Relaxed structures from a DFT study of interstitial vanadium (V, which isn't a vacancy) in Si (Fd-3m)

They can include metastable forms and reference structures, such as a clean host or a free molecule. Learned potentials proposed many of the starting structures, and made any amorphous part.

A periodic cell (Si216V, charge +2, net moment 3 μB), relaxed in HSE06:
217
Lattice="16.3327 0 0 0 0 16.3327 0 -16.3327 0" pbc="T T T"
Si 0.681 -15.65 0.68
Si 6.123 -15.651 0.68
Si 11.571 -15.651 0.68
Si 3.401 -12.928 0.68
Si 8.847 -12.93 0.68
Si 14.293 -12.928 0.681
Si 0.681 -10.208 0.68
Si 6.123 -10.208 0.68
Si 11.572 -10.208 0.68
Si 3.401 -7.488 0.681
Si 8.847 -7.487 0.68
Si 14.293 -7.488 0.68
Si 0.681 -4.766 0.68
Si 6.123 -4.766 0.68
Si 11.571 -4.766 0.68
Si 3.402 -2.042 0.68
Si 8.847 -2.042 0.68
Si 14.292 -2.042 0.68
Si 4.762 -14.289 2.038
Si 10.212 -14.289 2.04
Si 15.654 -14.29 2.04
Si 2.041 -11.569 2.041
Si 7.487 -11.566 2.038
Si 12.932 -11.568 2.04
Si 10.208 -8.851 2.038
Si 4.762 -8.849 2.04
Si 15.653 -8.848 2.041
Si 2.041 -6.127 2.04
Si 7.483 -6.127 2.039
Si 12.932 -6.127 2.038
Si 4.762 -3.406 2.039
Si 10.209 -3.403 2.037
Si 15.656 -3.402 2.038
Si 2.038 -0.681 2.038
Si 7.486 -0.68 2.037
Si 12.933 -0.677 2.039
Si 8.846 -15.652 3.395
Si 14.295 -15.651 3.399
Si 3.394 -15.646 3.393
Si 0.68 -12.928 3.4
Si 6.119 -12.921 3.393
Si 11.57 -12.927 3.399
Si 3.401 -10.207 3.4
Si 8.847 -10.208 3.402
Si 14.293 -10.209 3.401
Si 0.682 -7.488 3.401
Si 6.124 -7.489 3.399
Si 11.575 -7.495 3.393
Si 3.4 -4.765 3.399
Si 8.849 -4.764 3.394
Si 14.301 -4.77 3.393
Si 0.681 -2.042 3.402
Si 6.125 -2.04 3.394
Si 11.57 -2.043 3.394
Si 7.498 -14.272 4.744
Si 10.197 -6.144 4.744
Si 12.95 -3.391 4.744
Si 4.745 -0.693 4.744
Si 2.039 -14.289 4.762
Si 12.94 -14.282 4.754
Si 4.762 -11.566 4.762
Si 10.212 -11.567 4.761
Si 15.654 -11.568 4.762
Si 12.932 -8.85 4.762
Si 2.041 -8.849 4.762
Si 7.483 -8.849 4.761
Si 4.755 -6.134 4.754
Si 15.656 -6.127 4.762
Si 2.04 -3.406 4.761
Si 7.471 -3.419 4.756
Si 10.224 -0.665 4.756
Si 15.655 -0.677 4.761
Si 0.681 -15.651 6.123
Si 6.066 -15.593 6.066
Si 11.58 -15.642 6.114
Si 3.394 -12.921 6.119
Si 8.846 -12.922 6.124
Si 14.295 -12.927 6.124
Si 0.681 -10.208 6.122
Si 6.123 -10.208 6.123
Si 11.571 -10.208 6.123
Si 3.4 -7.489 6.124
Si 8.849 -7.494 6.124
Si 14.301 -7.495 6.119
Si 0.681 -4.766 6.123
Si 6.115 -4.775 6.114
Si 11.628 -4.823 6.066
Si 3.395 -2.04 6.124
Si 8.847 -2.042 6.089
Si 14.3 -2.043 6.124
Si 10.277 -3.471 7.417
Si 7.417 -0.612 7.417
Si 4.745 -14.272 7.498
Si 10.224 -14.284 7.47
Si 15.655 -14.289 7.482
Si 2.038 -11.566 7.486
Si 7.486 -11.565 7.485
Si 12.933 -11.567 7.482
Si 10.209 -8.852 7.485
Si 15.656 -8.851 7.486
Si 4.762 -8.849 7.482
Si 2.04 -6.127 7.482
Si 7.471 -6.132 7.47
Si 12.95 -6.144 7.497
Si 4.757 -3.419 7.47
Si 15.657 -3.403 7.485
Si 2.037 -0.68 7.485
Si 12.938 -0.665 7.47
Si 3.395 -15.652 8.845
Si 14.299 -15.652 8.848
Si 8.847 -15.616 8.847
Si 0.681 -12.93 8.847
Si 6.125 -12.922 8.845
Si 11.57 -12.922 8.848
Si 3.402 -10.208 8.847
Si 8.847 -10.208 8.847
Si 14.292 -10.208 8.847
Si 0.681 -7.487 8.847
Si 6.125 -7.494 8.848
Si 11.57 -7.494 8.845
Si 3.395 -4.764 8.848
Si 8.847 -4.8 8.847
Si 14.299 -4.764 8.845
Si 0.681 -2.042 8.847
Si 6.089 -2.042 8.846
V 8.847 -2.042 8.847
Si 11.605 -2.042 8.847
Si 2.04 -14.289 10.211
Si 7.471 -14.284 10.223
Si 12.95 -14.272 10.196
Si 4.762 -11.567 10.211
Si 10.209 -11.565 10.208
Si 15.656 -11.566 10.207
Si 2.038 -8.851 10.207
Si 7.486 -8.852 10.208
Si 12.933 -8.849 10.211
Si 4.745 -6.144 10.196
Si 10.224 -6.132 10.223
Si 15.654 -6.127 10.211
Si 2.037 -3.403 10.208
Si 12.938 -3.418 10.223
Si 4.757 -0.665 10.223
Si 15.657 -0.68 10.208
Si 7.418 -3.471 10.276
Si 10.277 -0.612 10.276
Si 0.681 -15.651 11.571
Si 6.115 -15.642 11.579
Si 11.628 -15.593 11.628
Si 3.4 -12.927 11.57
Si 8.849 -12.922 11.569
Si 14.301 -12.921 11.575
Si 0.681 -10.208 11.571
Si 6.123 -10.208 11.571
Si 11.571 -10.208 11.571
Si 3.394 -7.495 11.575
Si 8.846 -7.494 11.569
Si 14.295 -7.489 11.57
Si 0.681 -4.766 11.571
Si 6.066 -4.823 11.628
Si 11.58 -4.775 11.579
Si 3.395 -2.043 11.569
Si 8.847 -2.042 11.605
Si 14.299 -2.04 11.569
Si 4.755 -14.282 12.939
Si 10.197 -14.272 12.949
Si 15.656 -14.289 12.932
Si 2.041 -11.568 12.932
Si 7.483 -11.567 12.932
Si 12.932 -11.566 12.932
Si 4.762 -8.85 12.932
Si 10.212 -8.849 12.932
Si 15.654 -8.849 12.932
Si 2.039 -6.127 12.932
Si 7.498 -6.144 12.949
Si 12.94 -6.134 12.939
Si 4.745 -3.391 12.949
Si 10.224 -3.419 12.938
Si 15.655 -3.406 12.932
Si 2.04 -0.678 12.932
Si 7.471 -0.665 12.937
Si 12.95 -0.693 12.949
Si 3.4 -15.652 14.294
Si 8.849 -15.652 14.299
Si 14.301 -15.646 14.3
Si 0.682 -12.928 14.293
Si 6.124 -12.927 14.294
Si 11.575 -12.921 14.3
Si 3.401 -10.209 14.293
Si 8.847 -10.208 14.291
Si 14.293 -10.207 14.293
Si 0.68 -7.488 14.293
Si 6.119 -7.495 14.3
Si 11.57 -7.489 14.294
Si 3.394 -4.77 14.3
Si 8.846 -4.764 14.299
Si 14.295 -4.765 14.294
Si 0.681 -2.042 14.291
Si 6.125 -2.043 14.299
Si 11.57 -2.04 14.299
Si 2.041 -14.29 15.653
Si 7.483 -14.289 15.654
Si 12.932 -14.289 15.655
Si 4.762 -11.568 15.653
Si 10.208 -11.566 15.656
Si 15.653 -11.569 15.653
Si 7.487 -8.851 15.655
Si 2.041 -8.848 15.653
Si 12.932 -8.849 15.653
Si 4.762 -6.127 15.655
Si 10.212 -6.128 15.654
Si 15.654 -6.127 15.653
Si 2.038 -3.402 15.655
Si 7.486 -3.403 15.657
Si 12.933 -3.406 15.654
Si 4.762 -0.678 15.654
Si 10.209 -0.68 15.657
Si 15.656 -0.681 15.655

A periodic cell (Si216V, charge +1, net moment 4 μB), relaxed in HSE06:
217
Lattice="16.3327 0 0 0 0 16.3327 0 -16.3327 0" pbc="T T T"
Si 6.123 -15.653 0.68
Si 0.68 -15.64 0.692
Si 11.502 -15.583 0.75
Si 3.404 -12.929 0.682
Si 8.83 -12.913 0.672
Si 14.295 -12.926 0.689
Si 0.682 -10.208 0.682
Si 6.121 -10.205 0.68
Si 11.568 -10.205 0.681
Si 3.406 -7.49 0.68
Si 8.846 -7.487 0.682
Si 14.292 -7.489 0.681
Si 0.698 -4.782 0.672
Si 6.124 -4.765 0.682
Si 11.565 -4.769 0.689
Si 8.848 -2.054 0.692
Si 14.359 -2.112 0.75
Si 3.404 -2.042 0.68
Si 4.764 -14.291 2.042
Si 15.652 -14.284 2.049
Si 2.043 -11.568 2.042
Si 7.476 -11.561 2.045
Si 12.929 -11.562 2.042
Si 4.764 -8.847 2.043
Si 10.206 -8.847 2.042
Si 15.654 -8.848 2.042
Si 2.051 -6.134 2.045
Si 7.485 -6.126 2.042
Si 12.931 -6.132 2.042
Si 4.763 -3.404 2.042
Si 10.208 -3.411 2.049
Si 2.045 -0.681 2.041
Si 7.483 -0.681 2.041
Si 10.155 -14.24 2.093
Si 15.706 -3.455 2.093
Si 12.93 -0.681 2.064
Si 3.404 -15.651 3.403
Si 8.83 -15.66 3.42
Si 14.295 -15.644 3.407
Si 0.684 -12.926 3.407
Si 6.122 -12.929 3.404
Si 11.578 -12.913 3.419
Si 3.403 -10.208 3.403
Si 8.845 -10.206 3.403
Si 14.293 -10.206 3.405
Si 0.683 -7.489 3.403
Si 6.125 -7.487 3.403
Si 11.567 -7.488 3.405
Si 3.406 -4.765 3.404
Si 8.843 -4.769 3.407
Si 14.282 -4.781 3.419
Si 11.565 -2.051 3.407
Si 0.698 -2.034 3.42
Si 6.124 -2.044 3.403
Si 2.043 -14.291 4.764
Si 7.476 -14.288 4.772
Si 12.929 -14.29 4.77
Si 4.762 -11.568 4.765
Si 10.203 -11.562 4.771
Si 15.653 -11.567 4.765
Si 2.043 -8.848 4.765
Si 7.485 -8.847 4.765
Si 12.93 -8.847 4.765
Si 4.765 -6.126 4.765
Si 10.208 -6.127 4.765
Si 15.657 -6.133 4.771
Si 2.051 -3.407 4.772
Si 7.485 -3.403 4.764
Si 12.931 -3.404 4.77
Si 4.764 -0.681 4.764
Si 10.21 -0.681 4.767
Si 15.651 -0.681 4.767
Si 0.682 -15.651 6.125
Si 6.121 -15.653 6.128
Si 11.568 -15.652 6.128
Si 3.403 -12.93 6.125
Si 8.845 -12.93 6.127
Si 14.293 -12.928 6.127
Si 0.682 -10.208 6.125
Si 6.124 -10.208 6.125
Si 11.569 -10.205 6.127
Si 3.403 -7.487 6.125
Si 8.846 -7.487 6.125
Si 14.291 -7.489 6.127
Si 0.683 -4.765 6.127
Si 6.125 -4.765 6.125
Si 11.567 -4.767 6.127
Si 3.406 -2.041 6.128
Si 8.846 -2.043 6.125
Si 14.292 -2.043 6.128
Si 4.764 -14.29 7.485
Si 10.206 -14.29 7.486
Si 15.654 -14.29 7.485
Si 2.043 -11.568 7.485
Si 7.485 -11.568 7.486
Si 12.93 -11.568 7.485
Si 4.764 -8.847 7.485
Si 10.206 -8.847 7.485
Si 15.654 -8.847 7.485
Si 2.043 -6.126 7.486
Si 7.485 -6.126 7.485
Si 12.93 -6.127 7.485
Si 4.764 -3.405 7.485
Si 10.206 -3.404 7.485
Si 15.654 -3.404 7.486
Si 2.042 -0.681 7.485
Si 7.486 -0.681 7.485
Si 12.93 -0.681 7.485
Si 3.406 -15.653 8.843
Si 8.846 -15.651 8.846
Si 14.292 -15.652 8.843
Si 0.683 -12.93 8.844
Si 6.125 -12.93 8.846
Si 11.567 -12.928 8.844
Si 3.403 -10.208 8.846
Si 8.846 -10.208 8.846
Si 14.291 -10.205 8.843
Si 0.682 -7.487 8.846
Si 6.124 -7.487 8.846
Si 11.57 -7.489 8.843
Si 3.403 -4.765 8.846
Si 8.845 -4.765 8.844
Si 14.293 -4.767 8.844
Si 0.682 -2.043 8.846
Si 6.121 -2.041 8.843
Si 11.568 -2.043 8.843
Si 2.051 -14.288 10.199
Si 7.485 -14.291 10.206
Si 12.931 -14.29 10.2
Si 4.765 -11.568 10.206
Si 10.208 -11.567 10.206
Si 15.657 -11.562 10.2
Si 2.043 -8.847 10.206
Si 7.485 -8.848 10.206
Si 12.93 -8.847 10.206
Si 4.763 -6.126 10.206
Si 10.203 -6.133 10.2
Si 15.653 -6.127 10.206
Si 2.043 -3.403 10.206
Si 7.476 -3.407 10.199
Si 12.929 -3.404 10.2
Si 4.764 -0.681 10.207
Si 10.21 -0.681 10.204
Si 15.651 -0.681 10.204
Si 0.698 -15.661 11.551
Si 6.124 -15.651 11.568
Si 11.565 -15.644 11.564
Si 3.406 -12.929 11.567
Si 8.843 -12.926 11.564
Si 14.282 -12.913 11.552
Si 0.683 -10.206 11.568
Si 6.125 -10.208 11.568
Si 11.567 -10.206 11.566
Si 3.403 -7.487 11.568
Si 8.845 -7.489 11.568
Si 14.293 -7.488 11.566
Si 0.684 -4.769 11.564
Si 6.122 -4.765 11.567
Si 11.578 -4.781 11.552
Si 14.295 -2.051 11.564
Si 3.404 -2.044 11.568
Si 8.83 -2.034 11.551
Si 4.763 -14.291 12.929
Si 10.208 -14.284 12.922
Si 15.706 -14.24 12.878
Si 2.051 -11.561 12.926
Si 7.485 -11.568 12.929
Si 12.931 -11.562 12.928
Si 4.764 -8.847 12.928
Si 10.206 -8.848 12.929
Si 15.654 -8.847 12.929
Si 2.043 -6.126 12.929
Si 7.476 -6.134 12.926
Si 12.929 -6.132 12.929
Si 10.155 -3.455 12.878
Si 4.764 -3.404 12.929
Si 15.652 -3.411 12.922
Si 2.045 -0.681 12.93
Si 7.483 -0.681 12.93
Si 12.93 -0.681 12.907
Si 14.359 -15.583 14.221
Si 11.502 -2.112 14.221
Si 3.404 -15.653 14.291
Si 8.848 -15.64 14.278
Si 0.698 -12.913 14.299
Si 6.124 -12.929 14.289
Si 11.565 -12.926 14.282
Si 3.406 -10.205 14.291
Si 8.846 -10.208 14.289
Si 14.292 -10.205 14.29
Si 0.682 -7.487 14.289
Si 6.121 -7.49 14.291
Si 11.568 -7.489 14.29
Si 3.404 -4.765 14.289
Si 8.83 -4.782 14.299
Si 14.295 -4.769 14.282
Si 0.68 -2.054 14.278
Si 6.123 -2.042 14.291
Si 2.045 -14.292 15.652
Si 7.482 -14.292 15.651
Si 12.93 -14.269 15.652
Si 4.764 -11.569 15.652
Si 10.21 -11.566 15.652
Si 15.651 -11.566 15.652
Si 2.042 -8.847 15.652
Si 7.486 -8.847 15.652
Si 12.93 -8.847 15.652
Si 4.764 -6.126 15.652
Si 10.21 -6.129 15.652
Si 15.651 -6.129 15.652
Si 2.045 -3.403 15.651
Si 7.482 -3.403 15.652
Si 12.93 -3.426 15.652
Si 4.764 -0.681 15.652
Si 10.179 -0.681 15.652
V 12.931 -0.681 15.652
Si 15.681 -0.681 15.652

A periodic cell (Si216V, charge -1, net moment 4 μB), relaxed in HSE06:
217
Lattice="16.3327 0 0 0 0 16.3327 0 -16.3327 0" pbc="T T T"
Si 0.669 -15.654 0.678
Si 6.126 -15.653 0.68
Si 3.401 -12.932 0.679
Si 8.833 -12.916 0.676
Si 14.289 -12.942 0.678
Si 0.678 -10.21 0.679
Si 6.121 -10.205 0.679
Si 11.569 -10.209 0.68
Si 3.406 -7.49 0.679
Si 8.849 -7.486 0.679
Si 14.291 -7.485 0.68
Si 0.695 -4.778 0.676
Si 6.125 -4.762 0.679
Si 11.569 -4.756 0.68
Si 3.402 -2.042 0.68
Si 8.856 -2.042 0.679
Si 11.49 -15.582 0.75
Si 14.362 -2.122 0.75
Si 4.763 -14.293 2.04
Si 15.65 -14.293 2.039
Si 2.041 -11.57 2.04
Si 7.479 -11.56 2.043
Si 12.931 -11.57 2.037
Si 4.763 -8.848 2.041
Si 10.208 -8.848 2.041
Si 15.651 -8.848 2.04
Si 2.051 -6.133 2.043
Si 7.488 -6.124 2.039
Si 12.93 -6.122 2.037
Si 4.763 -3.403 2.041
Si 10.207 -3.404 2.04
Si 2.04 -0.68 2.037
Si 7.49 -0.681 2.037
Si 12.934 -0.677 2.03
Si 10.161 -14.246 2.086
Si 15.697 -3.45 2.086
Si 3.401 -15.654 3.4
Si 8.833 -15.657 3.417
Si 14.289 -15.654 3.39
Si 0.68 -12.931 3.401
Si 6.123 -12.93 3.403
Si 11.573 -12.915 3.417
Si 3.402 -10.209 3.401
Si 8.847 -10.206 3.403
Si 14.29 -10.21 3.4
Si 0.681 -7.488 3.403
Si 6.126 -7.485 3.401
Si 11.57 -7.486 3.401
Si 3.405 -4.764 3.403
Si 8.848 -4.763 3.402
Si 14.287 -4.778 3.417
Si 0.696 -2.038 3.417
Si 6.126 -2.041 3.401
Si 11.573 -2.039 3.388
Si 2.041 -14.292 4.763
Si 7.479 -14.29 4.772
Si 12.931 -14.296 4.762
Si 4.763 -11.569 4.764
Si 10.206 -11.56 4.773
Si 15.651 -11.57 4.763
Si 2.042 -8.849 4.764
Si 7.486 -8.846 4.764
Si 12.93 -8.848 4.763
Si 4.765 -6.125 4.764
Si 10.209 -6.124 4.763
Si 15.654 -6.133 4.772
Si 2.051 -3.405 4.773
Si 7.487 -3.402 4.763
Si 12.93 -3.399 4.761
Si 4.763 -0.681 4.763
Si 10.212 -0.681 4.761
Si 15.648 -0.68 4.762
Si 0.678 -15.654 6.122
Si 6.121 -15.653 6.127
Si 11.569 -15.653 6.124
Si 3.402 -12.931 6.124
Si 8.847 -12.93 6.127
Si 14.29 -12.933 6.122
Si 0.68 -10.209 6.124
Si 6.125 -10.208 6.124
Si 11.57 -10.204 6.128
Si 3.403 -7.486 6.124
Si 8.848 -7.485 6.124
Si 14.29 -7.49 6.127
Si 0.681 -4.764 6.127
Si 6.126 -4.763 6.124
Si 11.57 -4.762 6.122
Si 3.407 -2.041 6.128
Si 8.85 -2.041 6.122
Si 14.291 -2.042 6.124
Si 4.763 -14.291 7.485
Si 10.208 -14.292 7.485
Si 15.651 -14.293 7.484
Si 2.042 -11.569 7.484
Si 7.486 -11.569 7.486
Si 12.93 -11.57 7.484
Si 4.764 -8.847 7.485
Si 10.208 -8.847 7.486
Si 15.652 -8.848 7.485
Si 2.042 -6.125 7.486
Si 7.486 -6.125 7.484
Si 12.931 -6.123 7.484
Si 4.764 -3.403 7.486
Si 10.209 -3.403 7.485
Si 15.652 -3.403 7.485
Si 2.041 -0.681 7.484
Si 7.488 -0.681 7.484
Si 12.931 -0.68 7.484
Si 3.406 -15.653 8.843
Si 8.849 -15.653 8.847
Si 14.291 -15.653 8.847
Si 0.681 -12.93 8.844
Si 6.126 -12.931 8.847
Si 11.57 -12.932 8.847
Si 3.403 -10.208 8.847
Si 8.848 -10.209 8.847
Si 14.29 -10.205 8.843
Si 0.68 -7.485 8.847
Si 6.125 -7.486 8.847
Si 11.57 -7.488 8.844
Si 3.402 -4.763 8.847
Si 8.847 -4.764 8.844
Si 14.29 -4.762 8.847
Si 0.679 -2.041 8.847
Si 6.123 -2.041 8.844
Si 11.569 -2.042 8.847
Si 2.051 -14.29 10.2
Si 7.488 -14.293 10.209
Si 12.93 -14.295 10.211
Si 4.765 -11.569 10.208
Si 10.209 -11.57 10.209
Si 15.654 -11.56 10.2
Si 2.042 -8.846 10.208
Si 7.486 -8.849 10.208
Si 12.931 -8.849 10.209
Si 4.762 -6.125 10.208
Si 10.206 -6.132 10.201
Si 15.651 -6.124 10.209
Si 2.041 -3.402 10.209
Si 7.48 -3.405 10.201
Si 12.931 -3.402 10.21
Si 4.762 -0.681 10.209
Si 10.21 -0.68 10.21
Si 15.648 -0.681 10.211
Si 0.695 -15.657 11.555
Si 6.125 -15.653 11.57
Si 11.569 -15.653 11.577
Si 3.405 -12.93 11.568
Si 8.848 -12.931 11.57
Si 14.287 -12.916 11.555
Si 0.681 -10.206 11.568
Si 6.126 -10.209 11.57
Si 11.57 -10.21 11.571
Si 3.402 -7.485 11.57
Si 8.847 -7.488 11.569
Si 14.29 -7.486 11.57
Si 0.68 -4.763 11.57
Si 6.123 -4.764 11.569
Si 11.574 -4.777 11.556
Si 3.401 -2.041 11.571
Si 8.834 -2.037 11.556
Si 14.291 -2.042 11.577
Si 4.763 -14.292 12.93
Si 10.207 -14.293 12.929
Si 15.697 -14.246 12.883
Si 2.051 -11.56 12.927
Si 7.487 -11.57 12.93
Si 12.93 -11.572 12.933
Si 4.764 -8.847 12.93
Si 10.209 -8.848 12.93
Si 15.652 -8.848 12.93
Si 2.041 -6.124 12.93
Si 7.48 -6.131 12.927
Si 12.931 -6.123 12.931
Si 4.763 -3.403 12.93
Si 10.166 -3.445 12.888
Si 15.651 -3.404 12.928
Si 2.039 -0.681 12.934
Si 7.488 -0.68 12.931
Si 12.935 -0.676 12.922
Si 14.362 -15.582 14.212
Si 11.501 -2.11 14.223
Si 3.402 -15.653 14.291
Si 8.855 -15.653 14.291
Si 0.696 -12.915 14.295
Si 6.126 -12.932 14.292
Si 11.572 -12.944 14.294
Si 3.407 -10.204 14.292
Si 8.85 -10.21 14.292
Si 14.291 -10.209 14.291
Si 0.679 -7.486 14.292
Si 6.123 -7.488 14.292
Si 11.569 -7.486 14.291
Si 3.401 -4.762 14.292
Si 8.834 -4.777 14.295
Si 14.291 -4.756 14.291
Si 0.667 -2.039 14.294
Si 6.125 -2.042 14.291
Si 2.04 -14.296 15.653
Si 7.489 -14.295 15.652
Si 12.934 -14.303 15.656
Si 4.763 -11.57 15.652
Si 10.212 -11.572 15.652
Si 15.648 -11.571 15.653
Si 2.041 -8.848 15.652
Si 7.488 -8.849 15.652
Si 12.931 -8.848 15.653
Si 4.762 -6.123 15.652
Si 10.21 -6.123 15.653
Si 15.648 -6.122 15.652
Si 2.039 -3.399 15.652
Si 7.488 -3.402 15.653
Si 12.935 -3.411 15.657
Si 4.763 -0.68 15.652
Si 10.2 -0.676 15.657
V 12.929 -0.682 15.651
Si 15.641 -0.677 15.656

A periodic cell (Si216V, net moment 1 μB), relaxed in HSE06:
217
Lattice="16.3327 0 0 0 0 16.3327 0 -16.3327 0" pbc="T T T"
Si 0.665 -15.652 0.679
Si 6.126 -15.654 0.68
Si 11.526 -15.654 0.723
Si 3.401 -12.932 0.68
Si 8.841 -12.923 0.668
Si 14.292 -12.946 0.679
Si 0.679 -10.21 0.68
Si 6.123 -10.209 0.679
Si 11.571 -10.211 0.679
Si 3.402 -7.488 0.679
Si 8.844 -7.491 0.681
Si 14.29 -7.486 0.68
Si 0.688 -4.77 0.668
Si 6.12 -4.767 0.681
Si 11.557 -4.769 0.692
Si 8.843 -2.054 0.692
Si 14.29 -2.085 0.723
Si 3.4 -2.041 0.679
Si 4.765 -14.291 2.04
Si 15.655 -14.289 2.046
Si 2.042 -11.57 2.042
Si 7.485 -11.568 2.04
Si 12.936 -11.572 2.035
Si 4.763 -8.848 2.041
Si 10.209 -8.85 2.04
Si 15.652 -8.846 2.04
Si 2.044 -6.126 2.04
Si 7.484 -6.128 2.041
Si 12.925 -6.129 2.042
Si 4.761 -3.402 2.04
Si 10.2 -3.411 2.049
Si 2.039 -0.675 2.035
Si 7.483 -0.686 2.042
Si 10.194 -14.266 2.055
Si 15.677 -3.417 2.055
Si 12.931 -0.68 2.097
Si 3.402 -15.651 3.4
Si 8.848 -15.662 3.401
Si 14.301 -15.643 3.409
Si 0.682 -12.929 3.405
Si 6.126 -12.931 3.401
Si 11.581 -12.923 3.408
Si 3.403 -10.208 3.401
Si 8.848 -10.209 3.401
Si 14.293 -10.21 3.4
Si 0.68 -7.485 3.4
Si 6.124 -7.487 3.402
Si 11.569 -7.491 3.405
Si 3.402 -4.763 3.401
Si 8.842 -4.769 3.407
Si 14.282 -4.763 3.401
Si 11.557 -2.054 3.407
Si 0.688 -2.03 3.408
Si 6.12 -2.042 3.405
Si 2.042 -14.292 4.764
Si 7.489 -14.292 4.76
Si 12.935 -14.291 4.768
Si 4.765 -11.569 4.762
Si 10.209 -11.568 4.765
Si 15.652 -11.569 4.764
Si 12.931 -8.85 4.764
Si 2.042 -8.846 4.762
Si 7.486 -8.848 4.763
Si 4.763 -6.125 4.763
Si 10.208 -6.128 4.766
Si 15.652 -6.122 4.76
Si 2.044 -3.402 4.765
Si 7.484 -3.403 4.766
Si 12.925 -3.404 4.767
Si 4.761 -0.68 4.764
Si 10.207 -0.686 4.767
Si 15.653 -0.677 4.768
Si 0.683 -15.652 6.129
Si 6.128 -15.653 6.121
Si 11.57 -15.654 6.124
Si 3.404 -12.93 6.123
Si 8.849 -12.931 6.123
Si 14.292 -12.928 6.129
Si 0.681 -10.207 6.123
Si 6.125 -10.209 6.124
Si 11.571 -10.209 6.127
Si 3.403 -7.486 6.124
Si 8.847 -7.487 6.125
Si 14.291 -7.483 6.121
Si 0.68 -4.762 6.123
Si 6.124 -4.764 6.125
Si 11.569 -4.767 6.129
Si 3.402 -2.04 6.127
Si 8.844 -2.042 6.129
Si 14.29 -2.042 6.124
Si 4.769 -14.29 7.481
Si 10.209 -14.291 7.485
Si 15.653 -14.291 7.488
Si 2.043 -11.568 7.483
Si 7.487 -11.569 7.484
Si 12.93 -11.569 7.488
Si 4.765 -8.847 7.485
Si 10.209 -8.848 7.486
Si 15.654 -8.842 7.481
Si 2.042 -6.124 7.484
Si 7.486 -6.125 7.486
Si 12.931 -6.126 7.488
Si 4.763 -3.402 7.486
Si 10.209 -3.402 7.488
Si 15.652 -3.402 7.485
Si 2.042 -0.681 7.488
Si 7.486 -0.68 7.488
Si 12.931 -0.68 7.487
Si 3.409 -15.652 8.84
Si 8.849 -15.651 8.848
Si 14.291 -15.653 8.849
Si 0.682 -12.929 8.845
Si 6.126 -12.93 8.845
Si 11.569 -12.932 8.849
Si 3.404 -10.208 8.846
Si 8.848 -10.208 8.846
Si 14.291 -10.202 8.84
Si 0.681 -7.485 8.845
Si 6.125 -7.486 8.847
Si 11.571 -7.489 8.847
Si 3.403 -4.763 8.846
Si 8.848 -4.763 8.847
Si 14.293 -4.762 8.848
Si 0.679 -2.042 8.849
Si 6.123 -2.041 8.847
Si 11.571 -2.041 8.849
Si 2.051 -14.289 10.198
Si 7.485 -14.291 10.207
Si 12.927 -14.296 10.21
Si 4.766 -11.568 10.206
Si 10.208 -11.57 10.208
Si 15.654 -11.56 10.198
Si 12.93 -8.85 10.208
Si 2.043 -8.845 10.206
Si 7.487 -8.846 10.207
Si 4.765 -6.124 10.207
Si 10.209 -6.127 10.206
Si 15.652 -6.126 10.207
Si 2.042 -3.403 10.208
Si 7.485 -3.402 10.206
Si 12.936 -3.397 10.21
Si 4.761 -0.681 10.208
Si 10.214 -0.675 10.21
Si 15.648 -0.685 10.21
Si 0.697 -15.66 11.552
Si 6.121 -15.652 11.566
Si 11.57 -15.652 11.584
Si 3.405 -12.929 11.567
Si 8.845 -12.929 11.567
Si 14.284 -12.914 11.553
Si 0.682 -10.206 11.567
Si 6.126 -10.207 11.568
Si 11.569 -10.21 11.57
Si 3.404 -7.485 11.568
Si 8.849 -7.485 11.569
Si 14.292 -7.491 11.566
Si 0.682 -4.766 11.567
Si 6.126 -4.762 11.569
Si 11.581 -4.77 11.562
Si 3.401 -2.042 11.57
Si 8.841 -2.03 11.562
Si 14.292 -2.041 11.584
Si 4.761 -14.291 12.929
Si 10.203 -14.289 12.927
Si 15.7 -14.244 12.882
Si 2.051 -11.56 12.928
Si 7.485 -11.569 12.93
Si 12.927 -11.572 12.934
Si 15.653 -8.85 12.929
Si 4.769 -8.842 12.928
Si 10.209 -8.846 12.929
Si 2.042 -6.126 12.93
Si 7.489 -6.122 12.93
Si 12.935 -6.13 12.929
Si 4.765 -3.402 12.93
Si 10.194 -3.417 12.905
Si 15.655 -3.408 12.927
Si 2.039 -0.685 12.934
Si 7.481 -0.677 12.929
Si 12.949 -0.662 12.944
Si 14.36 -15.584 14.222
Si 3.4 -15.653 14.291
Si 8.84 -15.643 14.281
Si 0.697 -12.914 14.298
Si 6.121 -12.928 14.29
Si 11.57 -12.946 14.29
Si 3.409 -10.202 14.291
Si 8.849 -10.21 14.289
Si 14.291 -10.211 14.291
Si 0.683 -7.491 14.29
Si 6.128 -7.483 14.291
Si 11.57 -7.486 14.292
Si 3.402 -4.762 14.289
Si 8.848 -4.763 14.3
Si 14.301 -4.771 14.281
Si 11.526 -2.085 14.292
Si 0.665 -2.041 14.29
Si 6.126 -2.042 14.292
Si 7.481 -14.291 15.647
Si 12.949 -14.306 15.633
Si 10.214 -11.572 15.646
Si 15.653 -6.13 15.647
Si 2.039 -3.397 15.646
Si 15.638 -0.662 15.633
Si 2.039 -14.296 15.655
Si 4.761 -11.569 15.652
Si 15.648 -11.572 15.655
Si 2.042 -8.85 15.652
Si 7.486 -8.85 15.651
Si 12.931 -8.849 15.651
Si 4.761 -6.126 15.651
Si 10.207 -6.129 15.657
Si 12.931 -3.459 15.651
Si 7.483 -3.404 15.657
Si 4.763 -0.68 15.651
Si 10.152 -0.68 15.651
V 12.924 -0.687 15.658
